Relaxed structures: Im-3m Na(100) on Fm-3m MgO(100)

1 cell of Na(100) on 2 of MgO(100), with [010] along [001]; the film is strained by +0.0% and +0.0% in the plane and +0.5% along its normal. The learned potential PET-MAD placed the film on the substrate, for up to three pairs of terminations. DFT then relaxed up to 6 Å on each side of the interface, with the rest of the substrate held and the rest of the film rigid, and the same atoms of each slab alone.

The strained slab of Im-3m Na(100) alone (Na6), relaxed in r2SCAN+rVV10:
6
Lattice="2.9591 2.9591 0 -2.9591 2.9591 0 0 0 24" pbc="T T F"
Na -1.443 1.453 6.553
Na -1.443 4.411 8.692
Na -1.443 1.448 10.86
Na -1.441 4.405 13.054
Na 1.509 4.395 15.14
Na -1.448 4.398 17.256
